Relaxed structures: P4/mmm PdHg(111) on Fm-3m TaN(100)

2 cells of PdHg(111) on 4 of TaN(100), with [1-10] along [001]; the film is strained by +2.4% and +0.8% in the plane and −1.3% along its normal. The learned potential PET-MAD placed the film on the substrate, for up to three pairs of terminations. DFT then relaxed up to 6 Å on each side of the interface, with the rest of the substrate held and the rest of the film rigid, and the same atoms of each slab alone.

The interface (14 Hg, 24 N, 14 Pd and 24 Ta atoms), relaxed in r2SCAN+rVV10:
76
Lattice="3.1032 3.1032 0 -6.2063 6.2063 0 0 0 38.4" pbc="T T F"
N -0.277 3.003 6.51
N 2.826 3.003 6.51
N -3.381 6.106 6.51
N -0.277 6.106 6.51
Ta 1.272 1.448 6.871
Ta -1.831 4.551 6.871
Ta 1.272 4.551 6.871
Ta -1.831 7.654 6.871
Ta -0.238 3.025 8.796
Ta 2.865 3.025 8.796
Ta -3.341 6.128 8.796
Ta -0.238 6.128 8.796
N 1.314 1.476 9.047
N -1.789 4.58 9.047
N 1.314 4.58 9.047
N -1.789 7.683 9.047
N -0.301 3.011 11.051
N 2.802 3.011 11.051
N -3.404 6.114 11.051
N -0.301 6.114 11.051
Ta 1.259 1.462 11.262
Ta -1.844 4.565 11.262
Ta 1.259 4.565 11.262
Ta -1.844 7.668 11.262
Ta -0.072 3.186 13.245
Ta -3.179 6.29 13.247
Ta -0.097 6.039 13.265
Ta -3.181 9.165 13.255
N -1.76 4.6 13.444
N 1.369 1.521 13.469
N 1.577 4.622 13.466
N -1.532 7.725 13.467
N -0.16 3.167 15.506
N -0.17 5.985 15.517
N -3.206 6.277 15.513
N -3.244 9.151 15.501
Ta -1.844 4.558 15.646
Ta 1.506 4.612 15.637
Ta 1.285 1.518 15.684
Ta -1.533 7.695 15.657
Ta 0.008 2.956 17.702
Ta -3.335 6.208 17.696
Ta -0.187 6.279 17.696
Ta -3.08 9.261 17.67
N -1.631 4.566 17.782
N 1.364 4.652 17.817
N 1.541 1.558 17.916
N -1.72 7.701 17.863
Pd -0.939 1.13 19.893
Pd -2.316 5.652 20.031
Hg -0.47 3.764 20.645
Hg -5.148 5.412 20.602
Pd 1.448 1.877 21.548
Pd -3.188 3.397 21.525
Hg -1.322 1.529 22.556
Hg -2.897 6.226 22.558
Pd -0.961 4.282 23.415
Pd -5.622 5.824 23.437
Hg 0.954 2.348 24.313
Hg -3.682 3.899 24.295
Pd -1.784 1.986 25.243
Pd -3.335 6.641 25.243
Hg -1.408 4.714 26.163
Hg -6.063 6.265 26.163
Pd 0.534 2.776 27.081
Pd -4.121 4.328 27.081
Hg -2.176 2.382 27.951
Hg -3.728 7.037 27.951
Pd -0.265 0.475 28.891
Pd -1.817 5.13 28.891
Hg 0.138 3.175 29.919
Hg -4.517 4.727 29.919
Pd -2.575 2.788 30.616
Pd -4.127 7.443 30.616
Hg -0.455 0.663 31.724
Hg -2.006 5.318 31.724

The strained slab of P4/mmm PdHg(111) alone (14 Hg and 14 Pd atoms), relaxed in r2SCAN+rVV10:
28
Lattice="3.1032 3.1032 0 -6.2063 6.2063 0 0 0 25.6" pbc="T T F"
Pd -1.172 1.245 6.995
Pd -2.724 5.899 6.995
Hg -0.813 3.989 7.382
Hg -5.468 5.541 7.382
Pd 1.12 2.056 8.499
Pd -3.535 3.608 8.499
Hg -1.681 1.755 9.495
Hg -3.233 6.41 9.495
Pd -1.286 4.462 10.336
Pd -5.94 6.014 10.336
Hg 0.666 2.51 11.234
Hg -3.989 4.062 11.234
Pd -2.057 2.13 12.172
Pd -3.608 6.785 12.172
Hg -0.129 0.203 13.092
Hg -1.681 4.858 13.092
Pd 0.26 2.92 14.01
Pd -4.394 4.472 14.01
Hg -2.449 2.526 14.88
Hg -4.001 7.181 14.88
Pd -0.538 0.619 15.82
Pd -2.09 5.274 15.82
Hg -0.135 3.319 16.848
Hg -4.79 4.871 16.848
Pd -2.849 2.933 17.545
Pd -4.4 7.587 17.545
Hg -0.728 0.807 18.653
Hg -2.28 5.462 18.653

The interface (14 Hg, 24 N, 14 Pd and 24 Ta atoms), relaxed in r2SCAN+rVV10:
76
Lattice="3.1032 3.1032 0 -6.2063 6.2063 0 0 0 40.32" pbc="T T F"
N -0.277 3.003 7.432
N 2.826 3.003 7.432
N -3.381 6.106 7.432
N -0.277 6.106 7.432
Ta 1.272 1.448 7.793
Ta -1.831 4.551 7.793
Ta 1.272 4.551 7.793
Ta -1.831 7.654 7.793
Ta -0.238 3.025 9.718
Ta 2.865 3.025 9.718
Ta -3.341 6.128 9.718
Ta -0.238 6.128 9.718
N 1.314 1.476 9.97
N -1.789 4.58 9.97
N 1.314 4.58 9.97
N -1.789 7.683 9.97
N -0.301 3.011 11.973
N 2.802 3.011 11.973
N -3.404 6.114 11.973
N -0.301 6.114 11.973
Ta 1.259 1.462 12.184
Ta -1.844 4.565 12.184
Ta 1.259 4.565 12.184
Ta -1.844 7.668 12.184
Ta -0.059 3.055 14.191
Ta -0.013 5.968 14.163
Ta -3.164 6.16 14.189
Ta -3.129 9.065 14.164
N 1.411 1.424 14.376
N -1.683 4.536 14.382
N 1.592 4.493 14.4
N -1.509 7.597 14.383
N -0.182 3.076 16.42
N -0.053 6.015 16.417
N -3.311 6.155 16.414
N -3.156 9.113 16.408
Ta 1.343 1.503 16.607
Ta 1.511 4.476 16.606
Ta -1.751 4.613 16.619
Ta -1.618 7.565 16.583
Ta -0.045 2.925 18.624
Ta 2.965 2.987 18.613
Ta -3.115 6.014 18.621
Ta -0.059 6.111 18.613
N -1.516 4.513 18.791
N 1.443 4.575 18.805
N -4.715 7.516 18.756
N -1.681 7.658 18.751
Hg 1.634 2.851 21.217
Hg -3.083 4.355 21.216
Pd -0.996 2.438 22.018
Pd -2.662 6.983 22.011
Hg -0.655 5.115 22.817
Hg -5.336 6.643 22.825
Pd 1.211 3.185 23.901
Pd -3.399 4.78 23.9
Hg -1.517 2.839 24.734
Hg -3.053 7.51 24.733
Pd -1.13 5.572 25.648
Pd 0.423 0.917 25.651
Hg 0.797 3.647 26.564
Hg -3.857 5.199 26.564
Pd -1.93 3.272 27.485
Pd -3.482 7.926 27.485
Hg -0.002 1.344 28.422
Hg -1.554 5.999 28.422
Pd 0.396 4.05 29.32
Pd -4.259 5.602 29.32
Hg -2.299 3.642 30.164
Hg -3.851 8.297 30.164
Pd -0.415 1.763 31.198
Pd -1.966 6.418 31.198
Hg 0.013 4.438 32.281
Hg -4.641 5.99 32.281
Pd 1.931 2.522 32.707
Pd -2.723 4.074 32.707

The strained slab of P4/mmm PdHg(111) alone (14 Hg and 14 Pd atoms), relaxed in r2SCAN+rVV10:
28
Lattice="3.1032 3.1032 0 -6.2063 6.2063 0 0 0 25.6" pbc="T T F"
Hg 1.863 2.557 6.996
Hg -2.793 4.11 6.995
Pd -0.728 2.044 8.092
Pd -2.28 6.699 8.092
Hg -0.349 4.768 8.769
Hg -5.004 6.32 8.77
Pd 1.575 2.844 9.782
Pd -3.079 4.395 9.782
Hg -1.18 2.495 10.73
Hg -2.731 7.15 10.73
Pd -0.8 5.219 11.58
Pd -5.455 6.771 11.58
Hg 1.146 3.272 12.513
Hg -3.509 4.824 12.513
Pd -1.581 2.897 13.433
Pd -3.133 7.551 13.433
Hg 0.347 0.969 14.371
Hg -1.205 5.624 14.371
Pd 0.745 3.675 15.268
Pd -3.91 5.227 15.268
Hg -1.95 3.267 16.112
Hg -3.502 7.922 16.112
Pd -0.066 1.388 17.146
Pd -1.617 6.043 17.146
Hg 0.362 4.063 18.23
Hg -4.293 5.615 18.23
Pd -2.374 3.699 18.655
Pd -3.926 8.354 18.655
